Relaxed structures from a DFT study of these cases:
- a C dangling bond (backed by three C, a C on a Si site of the top layer) with P in place of the C near the interface of SiO2 on the polar faces of 4H-SiC (model 4)
- a C dangling bond (backed by three C, a C on a Si site of the top layer) near the interface of SiO2 on the polar faces of 4H-SiC (model 4)

They can include metastable forms and reference structures, such as a clean host or a free molecule. Learned potentials proposed many of the starting structures, and made any amorphous part.

A periodic cell (C91H7O62PSi118, charge -2), relaxed in r2SCAN:
279
Lattice="11.0972 0 0 -0.4268 11.089 0 -0.2095 -0.4619 25.8273" pbc="T T T"
C 8.89 4.117 0.639
C 10.22 9.21 0.55
C 1.653 0.39 0.707
C 9.744 1.119 0.715
C 6.718 1.913 0.682
C 0.768 3.325 0.706
C 7.183 9.96 0.684
C 4.187 10.661 0.735
C 3.774 2.57 0.826
C 5.926 4.712 0.809
C 2.953 5.529 0.773
C -0.037 6.275 0.756
C 8.052 7.028 0.787
C 5.077 7.733 0.821
C 2.189 8.555 0.758
Si 6.322 0.147 1.261
Si 0.357 1.604 1.349
Si 8.457 2.367 1.302
Si 10.6 4.566 1.345
Si 1.686 6.784 1.309
Si 9.777 7.516 1.313
Si 0.812 9.742 1.314
Si 8.926 10.456 1.263
Si 3.356 0.837 1.38
Si 2.486 3.814 1.36
Si 7.633 5.3 1.376
Si 4.65 6.003 1.367
Si 6.777 8.235 1.386
Si 5.451 3.052 1.519
Si 3.846 8.967 1.514
C 6.355 0.125 3.192
C 0.371 1.598 3.231
C 8.479 2.346 3.208
C 10.61 4.553 3.232
C 1.67 6.786 3.217
C 9.774 7.522 3.215
C 0.804 9.723 3.21
C 8.919 10.458 3.178
C 3.361 0.843 3.264
C 5.484 3.056 3.347
C 2.498 3.81 3.252
C 7.632 5.29 3.26
C 4.661 6.015 3.262
C 6.783 8.253 3.263
C 3.817 8.984 3.343
Si 9.758 1.098 3.848
Si 1.646 0.36 3.875
Si 6.788 1.827 3.89
Si 3.764 2.571 3.918
Si 0.792 3.322 3.877
Si 8.912 4.058 3.876
Si 5.929 4.796 3.916
Si 2.937 5.537 3.874
Si -0.043 6.285 3.854
Si 8.069 7.022 3.877
Si 5.092 7.74 3.92
Si 2.083 8.495 3.884
Si 10.192 9.24 3.855
Si 7.209 9.984 3.85
Si 4.236 10.724 3.902
C 9.756 1.1 5.74
C -0.052 6.279 5.739
C 10.188 9.24 5.74
C 7.205 9.982 5.744
C 1.65 0.361 5.756
C 6.784 1.833 5.769
C 3.776 2.576 5.785
C 0.791 3.316 5.757
C 8.91 4.053 5.758
C 5.928 4.793 5.783
C 2.934 5.54 5.754
C 8.061 7.017 5.756
C 5.075 7.751 5.785
C 2.073 8.499 5.76
C 4.226 10.722 5.776
Si 8.058 0.607 6.405
Si 5.072 1.353 6.42
Si 2.07 2.087 6.408
Si 10.184 2.82 6.402
Si 7.207 3.56 6.414
Si 4.211 4.304 6.403
Si 1.223 5.044 6.383
Si 9.338 5.783 6.39
Si 6.352 6.519 6.406
Si 3.356 7.264 6.402
Si 0.365 8.005 6.395
Si 8.482 8.746 6.388
Si 5.502 9.484 6.409
Si 2.508 10.224 6.403
Si 10.611 10.963 6.386
C -0.063 -0.12 8.276
C 8.05 0.607 8.298
C 5.07 1.351 8.305
C 2.069 2.094 8.293
C 10.18 2.818 8.298
C 7.204 3.561 8.304
C 4.206 4.3 8.282
C 1.218 5.04 8.265
C 9.329 5.777 8.274
C 6.336 6.517 8.278
C 3.348 7.263 8.281
C 0.362 8.006 8.281
C 8.471 8.747 8.274
C 5.494 9.484 8.3
C 2.503 10.223 8.286
Si 1.651 0.367 8.918
Si 9.752 1.092 8.944
Si 6.776 1.84 8.946
Si 3.782 2.578 8.926
Si 0.788 3.328 8.927
Si 8.913 4.058 8.937
Si 5.912 4.792 8.916
Si 2.925 5.534 8.906
Si -0.056 6.27 8.899
Si 8.039 7.013 8.889
Si 5.058 7.752 8.918
Si 2.074 8.498 8.925
Si 10.181 9.248 8.908
Si 7.203 9.975 8.941
Si 4.208 10.714 8.941
C 8.031 7.012 10.747
C 1.655 0.374 10.786
C 9.749 1.088 10.843
C 6.783 1.839 10.838
C 3.786 2.577 10.806
C 0.785 3.334 10.818
C 8.92 4.062 10.833
C 5.908 4.785 10.792
C 2.925 5.524 10.771
C -0.047 6.271 10.765
C 5.061 7.75 10.789
C 2.089 8.499 10.795
C 10.189 9.253 10.779
C 7.207 9.978 10.833
C 4.216 10.712 10.824
Si 9.757 7.51 11.322
Si 3.362 0.856 11.443
Si 0.369 1.596 11.429
Si 2.508 3.8 11.435
Si 7.612 5.291 11.409
Si 4.62 6.029 11.399
Si 1.66 6.773 11.42
Si 6.766 8.251 11.427
Si 0.812 9.73 11.43
Si 6.348 0.112 11.485
Si 8.49 2.341 11.491
Si 5.484 3.062 11.453
Si 10.622 4.587 11.502
Si 3.797 8.978 11.496
Si 8.913 10.44 11.523
C 9.738 7.502 13.117
C 0.366 1.606 13.287
C 2.532 3.76 13.33
C 7.585 5.291 13.286
C 4.605 6.025 13.27
C 1.671 6.73 13.267
C 6.798 8.24 13.313
C 0.818 9.762 13.281
C 6.361 0.143 13.387
C 3.379 0.88 13.351
C 8.499 2.359 13.412
C 5.458 3.053 13.365
C 3.858 8.978 13.351
C 10.617 4.612 13.484
C 8.907 10.418 13.525
Si 8.109 7.024 13.806
Si 1.649 0.356 13.901
Si 5.859 4.813 13.892
Si 2.905 5.523 13.892
Si 5.096 7.724 13.901
Si 4.212 10.675 13.945
Si 9.791 1.093 13.995
Si 6.795 1.861 14.01
Si 0.801 3.313 13.968
Si 8.865 4.123 14.013
Si -0.04 6.494 13.976
Si 10.307 9.067 13.987
Si 7.142 9.941 14.047
P 3.78 2.562 14.119
Si 1.885 8.421 14.216
C 0.123 7.94 15.224
O 8.354 6.978 15.432
O 5.696 4.927 15.524
O 2.838 5.407 15.527
O 5.363 7.526 15.537
O 1.498 0.479 15.551
O 10.04 1.19 15.64
O 6.961 1.929 15.649
O 0.807 3.059 15.619
O 8.607 4.356 15.647
O 4.255 10.625 15.597
O 6.786 9.873 15.692
Si 0.447 1.56 16.17
H 0.213 8.027 16.294
Si 8.437 5.754 16.483
Si 5.617 6.237 16.497
Si 5.451 10.198 16.591
Si 2.903 5.521 17.119
Si 6.718 1.845 17.232
O 7.036 6.032 17.323
O 9.756 5.753 17.419
O 1.445 6.127 17.541
O 4.317 6.279 17.48
O 6.21 0.361 17.564
O 5.553 2.896 17.602
O 0.54 1.494 17.769
O 4.896 9.181 17.762
O 3.183 4.144 17.942
O 8.012 1.994 18.226
Si -0.033 6.221 18.216
Si 4.471 3.457 18.649
O -0.372 7.764 18.613
Si 0.238 0.895 19.224
O 10.499 10.399 19.151
Si 4.586 9.626 19.294
O 3.928 -0.268 19.449
O 3.776 2.289 19.485
O 0.057 5.245 19.538
Si -0.018 8.966 19.624
O 5.379 4.336 19.698
O 10.118 1.787 19.838
Si 8.497 1.969 19.781
O 1.585 9.013 19.754
O 5.95 10.021 20.015
O 1.593 0.956 20.116
Si 3.214 0.976 20.178
O 2.272 6.473 20.229
O 4.037 8.377 20.185
O 7.916 3.38 20.384
Si 2.539 8.029 20.612
O 7.962 0.767 20.75
Si 1.097 5.462 20.736
Si 6.437 3.897 20.852
O 8.245 9.268 20.934
O -0.51 8.529 21.112
Si 7.065 10.35 21.087
O 1.815 4.16 21.392
O 5.806 2.607 21.595
O 8.597 6.755 21.731
O 3.654 1.079 21.751
Si 9.161 8.273 21.803
O 6.558 5.144 21.874
O 0.406 6.188 22.013
O 2.157 8.219 22.195
Si 4.573 2.161 22.515
O 6.559 10.076 22.608
Si 7.506 6.107 22.748
Si 2.44 4.374 22.892
O 3.778 3.506 22.953
Si 1.395 7.033 23.017
O 2.617 5.955 23.29
O 6.646 7.378 23.369
O 9.185 8.579 23.409
Si 6.254 8.946 23.735
O 5.207 1.542 23.881
O 8.254 5.172 23.884
O 4.645 9.03 23.941
O 7.653 2.55 24.041
O 2.976 -0.348 24.137
O 1.017 1.437 24.105
O 10.121 3.234 24.088
O 1.456 3.939 24.071
O -0.015 10.068 24.073
O 0.33 7.474 24.155
Si 10.379 8.687 24.517
Si 8.657 3.725 24.58
Si 1.483 0.006 24.684
Si 0.477 2.844 24.693
Si 6.274 2.275 24.862
Si 3.473 9.622 24.874
O 7.044 9.463 25.051
O 5.746 3.836 25.213
O 2.458 8.326 25.187
H 9.54 0.668 25.442
H 2.78 5.077 25.51
H -0.251 5.798 25.489
H 7.804 6.567 25.525
H 3.629 2.119 25.56
H 4.808 7.276 25.556

A periodic cell (C91H7O62PSi118), relaxed in r2SCAN:
279
Lattice="11.0972 0 0 -0.4268 11.089 0 -0.2095 -0.4619 25.8273" pbc="T T T"
C 8.885 4.117 0.644
C 10.213 9.211 0.554
C 1.646 0.39 0.709
C 9.738 1.12 0.717
C 6.712 1.914 0.686
C 0.762 3.326 0.71
C 7.176 9.96 0.684
C 4.181 10.662 0.74
C 3.769 2.571 0.828
C 5.921 4.712 0.809
C 2.947 5.531 0.777
C -0.043 6.276 0.76
C 8.046 7.029 0.788
C 5.071 7.733 0.825
C 2.183 8.557 0.764
Si 6.316 0.149 1.255
Si 0.351 1.605 1.343
Si 8.451 2.369 1.297
Si 10.594 4.566 1.341
Si 1.68 6.785 1.304
Si 9.77 7.517 1.307
Si 0.805 9.744 1.309
Si 8.92 10.456 1.257
Si 3.349 0.838 1.375
Si 2.479 3.814 1.355
Si 7.628 5.301 1.371
Si 4.645 6.003 1.362
Si 6.771 8.235 1.381
Si 5.445 3.053 1.515
Si 3.842 8.968 1.513
C 6.351 0.126 3.195
C 0.365 1.596 3.233
C 8.471 2.347 3.211
C 10.604 4.555 3.236
C 1.664 6.788 3.219
C 9.766 7.522 3.216
C 0.797 9.723 3.214
C 8.913 10.459 3.181
C 3.356 0.844 3.265
C 5.478 3.058 3.349
C 2.491 3.81 3.255
C 7.626 5.292 3.262
C 4.657 6.015 3.264
C 6.777 8.254 3.265
C 3.811 8.984 3.347
Si 9.751 1.102 3.839
Si -0.052 6.289 3.846
Si 10.185 9.237 3.848
Si 7.204 9.984 3.846
Si 1.643 0.361 3.866
Si 6.781 1.831 3.885
Si 3.76 2.571 3.911
Si 0.784 3.322 3.869
Si 8.905 4.059 3.872
Si 5.926 4.796 3.911
Si 2.933 5.54 3.865
Si 8.063 7.022 3.871
Si 5.087 7.741 3.913
Si 2.077 8.496 3.882
Si 4.23 10.725 3.894
C 9.752 1.102 5.74
C -0.057 6.282 5.741
C 10.184 9.241 5.741
C 7.201 9.983 5.746
C 1.647 0.364 5.756
C 6.78 1.835 5.775
C 3.776 2.576 5.785
C 0.787 3.319 5.756
C 8.906 4.054 5.761
C 5.926 4.797 5.786
C 2.931 5.54 5.753
C 8.056 7.018 5.76
C 5.075 7.753 5.786
C 2.073 8.501 5.764
C 4.224 10.723 5.777
Si 8.056 0.608 6.403
Si 5.07 1.351 6.417
Si 2.068 2.094 6.399
Si 10.182 2.822 6.395
Si 7.206 3.562 6.41
Si 4.21 4.305 6.395
Si 1.22 5.046 6.376
Si 9.335 5.782 6.384
Si 6.349 6.522 6.408
Si 3.358 7.265 6.392
Si 0.364 8.007 6.384
Si 8.477 8.749 6.381
Si 5.501 9.486 6.405
Si 2.509 10.228 6.392
Si 10.607 10.966 6.381
C -0.06 -0.116 8.276
C 8.054 0.609 8.302
C 5.071 1.348 8.315
C 2.073 2.103 8.288
C 10.182 2.821 8.301
C 7.206 3.562 8.308
C 4.214 4.3 8.278
C 1.221 5.045 8.263
C 9.328 5.78 8.277
C 6.337 6.522 8.292
C 3.357 7.264 8.279
C 0.363 8.009 8.278
C 8.473 8.748 8.276
C 5.499 9.486 8.305
C 2.51 10.23 8.284
Si 1.654 0.38 8.896
Si 9.754 1.095 8.938
Si 6.779 1.84 8.945
Si 3.785 2.582 8.918
Si 0.79 3.333 8.919
Si 8.915 4.06 8.934
Si 5.916 4.792 8.913
Si 2.932 5.529 8.885
Si -0.059 6.271 8.886
Si 8.042 7.016 8.891
Si 5.06 7.761 8.92
Si 2.08 8.5 8.893
Si 10.178 9.252 8.893
Si 7.207 9.979 8.938
Si 4.215 10.709 8.941
C 1.658 0.391 10.766
C 9.748 1.092 10.846
C 6.782 1.841 10.842
C 3.79 2.576 10.805
C 0.786 3.341 10.816
C 8.918 4.066 10.839
C 5.91 4.788 10.796
C 2.935 5.517 10.753
C -0.056 6.272 10.76
C 8.035 7.017 10.76
C 5.056 7.762 10.815
C 2.079 8.498 10.771
C 10.181 9.257 10.771
C 7.207 9.981 10.842
C 4.215 10.701 10.848
Si 9.758 7.516 11.331
Si 3.362 0.863 11.444
Si 0.366 1.607 11.418
Si 2.51 3.798 11.428
Si 7.612 5.294 11.417
Si 4.624 6.025 11.4
Si 1.661 6.755 11.356
Si 6.773 8.253 11.434
Si 0.803 9.754 11.361
Si 6.352 0.119 11.488
Si 8.488 2.345 11.493
Si 5.485 3.064 11.455
Si 10.619 4.586 11.496
Si 3.759 8.969 11.482
Si 8.912 10.447 11.518
C 9.748 7.517 13.147
C 1.683 6.724 13.196
C 0.822 9.787 13.203
C 0.36 1.614 13.277
C 2.531 3.764 13.328
C 7.587 5.299 13.299
C 4.603 6.019 13.273
C 6.778 8.246 13.328
C 6.346 0.123 13.394
C 3.371 0.888 13.357
C 8.495 2.359 13.416
C 5.457 3.051 13.369
C 10.626 4.622 13.503
C 3.738 8.944 13.454
C 8.918 10.417 13.548
Si 8.107 7.027 13.828
Si 1.638 0.381 13.884
Si 5.861 4.807 13.907
Si 2.911 5.514 13.888
Si -0.006 6.488 13.942
Si 5.091 7.696 13.937
Si 1.891 8.433 13.938
Si 10.338 9.101 13.949
Si 9.79 1.106 14.008
Si 6.789 1.856 14.024
Si 0.809 3.309 13.979
Si 8.861 4.124 14.028
Si 4.193 10.695 13.985
P 3.782 2.572 14.128
Si 7.137 9.939 14.074
C 0.372 8.018 15.166
O 8.434 6.987 15.442
O 1.472 0.438 15.529
O 5.681 4.919 15.533
O 2.813 5.491 15.518
O 10.043 1.204 15.644
O 0.839 3.034 15.618
O 5.363 7.509 15.556
O 4.239 10.613 15.625
O 6.961 1.911 15.651
O 8.598 4.357 15.653
O 6.77 9.863 15.705
Si 0.455 1.543 16.187
H 0.37 8.07 16.247
Si 8.455 5.753 16.5
Si 5.613 6.218 16.524
Si 5.447 10.195 16.629
Si 2.897 5.509 17.129
Si 6.725 1.845 17.246
O 7.048 6.039 17.314
O 9.786 5.745 17.404
O 1.444 6.114 17.548
O 4.309 6.27 17.491
O 6.216 0.361 17.577
O 5.55 2.889 17.588
O 0.561 1.468 17.773
O 4.883 9.174 17.778
O 3.189 4.115 17.899
O 8.022 2 18.22
Si -0.026 6.217 18.244
Si 4.468 3.438 18.647
O -0.363 7.771 18.583
Si 0.238 0.884 19.24
O 10.494 10.392 19.151
Si 4.58 9.613 19.323
O 3.928 -0.276 19.458
O 3.761 2.276 19.473
O 0.043 5.245 19.56
Si -0.021 8.96 19.625
O 5.373 4.325 19.686
O 10.119 1.79 19.829
Si 8.498 1.972 19.785
O 1.582 9.008 19.758
O 5.954 10.007 20.019
O 1.59 0.944 20.129
Si 3.21 0.968 20.189
O 2.251 6.469 20.239
O 4.029 8.363 20.203
O 7.912 3.384 20.376
Si 2.526 8.023 20.629
O 7.959 0.766 20.742
Si 1.084 5.456 20.763
Si 6.431 3.893 20.85
O 8.253 9.275 20.939
O 10.58 8.495 21.099
Si 7.068 10.349 21.093
O 1.81 4.154 21.405
O 5.806 2.597 21.585
O 8.578 6.749 21.724
O 3.652 1.08 21.757
Si 9.154 8.26 21.801
O 6.542 5.139 21.873
O 0.393 6.177 22.04
O 2.141 8.216 22.208
Si 4.576 2.161 22.515
O 6.558 10.076 22.612
Si 7.49 6.104 22.747
O 3.793 3.513 22.949
Si 2.449 4.372 22.901
Si 1.389 7.025 23.034
O 2.616 5.954 23.302
O 6.636 7.377 23.374
O 9.185 8.562 23.408
Si 6.249 8.945 23.735
O 5.207 1.541 23.883
O 8.238 5.174 23.889
O 4.642 9.032 23.949
O 7.656 2.547 24.047
O 2.97 -0.345 24.142
O 0.995 1.432 24.109
O 10.124 3.257 24.091
O 1.479 3.926 24.088
O -0.019 10.06 24.074
O 0.331 7.468 24.179
Si 10.374 8.681 24.516
Si 8.654 3.731 24.577
Si 1.473 0.004 24.68
Si 0.475 2.847 24.692
Si 6.273 2.275 24.86
Si 3.468 9.625 24.875
O 7.042 9.46 25.056
O 5.743 3.836 25.218
O 2.455 8.328 25.201
H 9.535 0.668 25.445
H 2.774 5.078 25.514
H -0.256 5.796 25.493
H 7.797 6.567 25.525
H 3.624 2.121 25.562
H 4.803 7.277 25.559

A periodic cell (C91H7O62PSi118, charge +1, net moment 1 μB), relaxed in r2SCAN:
279
Lattice="11.0972 0 0 -0.4268 11.089 0 -0.2095 -0.4619 25.8273" pbc="T T T"
C 8.885 4.119 0.646
C 10.213 9.212 0.556
C 1.645 0.391 0.711
C 9.738 1.121 0.719
C 6.713 1.915 0.69
C 0.761 3.327 0.713
C 7.176 9.962 0.683
C 4.18 10.664 0.743
C 3.768 2.573 0.83
C 5.921 4.714 0.811
C 2.946 5.532 0.78
C -0.044 6.277 0.763
C 8.046 7.03 0.791
C 5.071 7.735 0.827
C 2.182 8.559 0.765
Si 6.315 0.15 1.253
Si 0.351 1.606 1.342
Si 8.451 2.37 1.295
Si 10.593 4.567 1.339
Si 1.68 6.786 1.302
Si 9.77 7.519 1.307
Si 0.804 9.745 1.308
Si 8.92 10.457 1.254
Si 3.348 0.84 1.373
Si 2.478 3.815 1.353
Si 7.628 5.302 1.37
Si 4.645 6.005 1.36
Si 6.771 8.237 1.379
Si 5.445 3.055 1.514
Si 3.842 8.97 1.512
C 6.351 0.128 3.197
C 0.364 1.598 3.236
C 8.472 2.349 3.213
C 10.604 4.557 3.238
C 1.663 6.79 3.221
C 9.766 7.523 3.219
C 0.796 9.725 3.216
C 8.913 10.461 3.183
C 3.356 0.846 3.267
C 2.491 3.812 3.257
C 7.626 5.293 3.264
C 4.657 6.017 3.266
C 6.777 8.256 3.267
C 3.811 8.986 3.349
C 5.478 3.059 3.351
Si 9.751 1.103 3.836
Si -0.052 6.291 3.843
Si 10.185 9.238 3.845
Si 7.204 9.985 3.843
Si 1.643 0.362 3.862
Si 6.781 1.832 3.881
Si 3.76 2.573 3.907
Si 0.784 3.324 3.865
Si 8.905 4.061 3.869
Si 5.926 4.798 3.907
Si 2.933 5.542 3.861
Si 8.063 7.024 3.869
Si 5.087 7.742 3.91
Si 2.077 8.498 3.879
Si 4.23 10.726 3.89
C 9.753 1.103 5.743
C -0.057 6.283 5.743
C 10.184 9.243 5.744
C 7.202 9.985 5.748
C 1.647 0.365 5.758
C 6.781 1.837 5.777
C 3.776 2.577 5.788
C 0.787 3.32 5.758
C 8.906 4.056 5.763
C 5.926 4.799 5.788
C 2.931 5.542 5.755
C 8.057 7.02 5.763
C 5.076 7.754 5.788
C 2.073 8.502 5.766
C 4.224 10.724 5.779
Si 8.056 0.609 6.398
Si 5.071 1.352 6.409
Si 2.067 2.095 6.391
Si 10.182 2.824 6.391
Si 7.207 3.563 6.404
Si 4.211 4.308 6.388
Si 1.22 5.048 6.371
Si 9.335 5.783 6.38
Si 6.35 6.524 6.404
Si 3.359 7.266 6.387
Si 0.364 8.009 6.38
Si 8.478 8.75 6.378
Si 5.502 9.487 6.4
Si 2.509 10.229 6.387
Si 10.607 10.966 6.377
C -0.06 -0.116 8.279
C 8.054 0.61 8.305
C 5.073 1.348 8.316
C 2.072 2.104 8.289
C 10.182 2.822 8.303
C 7.207 3.564 8.31
C 4.215 4.303 8.279
C 1.221 5.047 8.265
C 9.329 5.782 8.28
C 6.337 6.524 8.295
C 3.358 7.266 8.282
C 0.363 8.01 8.282
C 8.473 8.749 8.279
C 5.5 9.487 8.308
C 2.51 10.231 8.286
Si 1.653 0.379 8.886
Si 9.754 1.097 8.934
Si 6.782 1.842 8.934
Si 3.786 2.583 8.897
Si 0.788 3.336 8.909
Si 8.916 4.062 8.93
Si 5.918 4.795 8.903
Si 2.932 5.532 8.875
Si -0.059 6.273 8.883
Si 8.044 7.018 8.889
Si 5.061 7.763 8.916
Si 2.08 8.501 8.89
Si 10.178 9.252 8.89
Si 7.209 9.979 8.933
Si 4.215 10.709 8.931
C 1.657 0.391 10.769
C 9.748 1.093 10.848
C 6.785 1.842 10.846
C 3.79 2.578 10.8
C 0.785 3.342 10.82
C 8.92 4.067 10.843
C 5.912 4.792 10.799
C 2.935 5.522 10.755
C -0.055 6.273 10.764
C 8.036 7.018 10.763
C 5.057 7.764 10.817
C 2.08 8.499 10.775
C 10.181 9.258 10.775
C 7.208 9.982 10.844
C 4.216 10.701 10.853
Si 9.758 7.517 11.332
Si 3.36 0.857 11.405
Si 0.363 1.607 11.415
Si 5.494 3.068 11.416
Si 2.505 3.808 11.387
Si 7.618 5.297 11.416
Si 4.626 6.032 11.397
Si 1.658 6.759 11.357
Si 6.776 8.254 11.434
Si 0.802 9.749 11.361
Si 6.356 0.116 11.486
Si 8.493 2.347 11.492
Si 10.618 4.591 11.495
Si 3.759 8.967 11.483
Si 8.913 10.447 11.517
C 1.685 6.723 13.202
C 9.751 7.515 13.152
C 0.827 9.788 13.206
C 0.357 1.614 13.277
C 2.533 3.765 13.329
C 7.586 5.295 13.302
C 4.604 6.024 13.273
C 6.782 8.245 13.329
C 6.351 0.121 13.394
C 3.372 0.891 13.369
C 8.493 2.36 13.419
C 5.455 3.051 13.379
C 10.63 4.622 13.511
C 3.739 8.949 13.463
C 8.921 10.416 13.554
Si 8.109 7.027 13.835
Si 1.615 0.377 13.891
P 3.782 2.577 13.871
Si 5.864 4.83 13.916
Si 2.92 5.536 13.899
Si 5.097 7.702 13.943
Si 9.787 1.104 14.015
Si 6.806 1.835 14.037
Si 0.791 3.3 13.989
Si 8.86 4.124 14.038
Si -0.005 6.49 13.953
Si 1.892 8.434 13.95
Si 10.337 9.099 13.955
Si 4.216 10.685 13.999
Si 7.144 9.932 14.08
C 0.374 8.02 15.172
O 8.434 6.982 15.446
O 1.479 0.44 15.532
O 5.666 4.911 15.537
O 2.814 5.461 15.52
O 10.049 1.212 15.647
O 0.867 3.022 15.622
O 5.366 7.501 15.557
O 4.249 10.642 15.634
O 6.954 1.912 15.656
O 8.591 4.353 15.658
O 6.765 9.856 15.704
Si 0.457 1.539 16.205
H 0.367 8.072 16.254
Si 8.455 5.75 16.511
Si 5.607 6.214 16.535
Si 5.453 10.195 16.644
Si 2.888 5.504 17.141
Si 6.726 1.847 17.26
O 7.043 6.03 17.315
O 9.787 5.737 17.405
O 1.433 6.105 17.538
O 4.298 6.273 17.489
O 6.245 0.354 17.586
O 5.516 2.864 17.565
O 0.568 1.464 17.784
O 4.874 9.173 17.777
O 3.19 4.105 17.891
O 8.019 2.03 18.225
Si -0.03 6.213 18.256
O -0.363 7.769 18.578
Si 4.463 3.425 18.654
O 10.492 10.386 19.148
Si 0.237 0.876 19.254
Si 4.578 9.605 19.333
O 3.934 -0.277 19.462
O 3.748 2.271 19.476
O 0.041 5.237 19.563
Si -0.022 8.955 19.628
O 5.389 4.311 19.669
O 10.118 1.786 19.829
Si 8.498 1.977 19.796
O 1.581 9.004 19.755
O 5.961 9.989 20.013
O 1.589 0.933 20.139
Si 3.209 0.959 20.201
O 2.241 6.465 20.232
O 4.024 8.352 20.201
O 7.918 3.388 20.39
Si 2.52 8.017 20.631
O 7.947 0.765 20.731
Si 1.081 5.45 20.771
Si 6.433 3.892 20.857
O 8.263 9.283 20.942
O 10.58 8.485 21.097
Si 7.068 10.345 21.093
O 1.812 4.15 21.408
O 5.802 2.594 21.581
O 8.569 6.751 21.722
O 3.655 1.075 21.764
Si 9.153 8.258 21.804
O 6.532 5.143 21.872
O 0.391 6.172 22.045
O 2.136 8.211 22.208
Si 4.578 2.159 22.521
O 6.553 10.076 22.609
Si 7.483 6.107 22.748
Si 2.452 4.37 22.905
O 3.797 3.512 22.951
Si 1.388 7.021 23.038
O 2.617 5.952 23.303
O 6.632 7.379 23.377
O 9.186 8.557 23.411
Si 6.247 8.946 23.736
O 5.211 1.539 23.886
O 8.232 5.176 23.889
O 7.658 2.548 24.05
O 4.64 9.034 23.951
O 2.97 -0.341 24.145
O 0.988 1.431 24.11
O 10.126 3.266 24.093
O 1.485 3.924 24.094
O -0.019 10.057 24.076
O 0.332 7.464 24.184
Si 10.375 8.678 24.517
Si 8.654 3.735 24.576
Si 1.471 0.005 24.68
Si 0.474 2.848 24.692
Si 6.276 2.276 24.861
Si 3.466 9.628 24.876
O 7.041 9.464 25.056
O 5.743 3.836 25.22
O 2.454 8.33 25.204
H 9.535 0.67 25.446
H 2.774 5.08 25.516
H -0.257 5.798 25.495
H 7.797 6.568 25.527
H 3.624 2.123 25.564
H 4.802 7.279 25.561
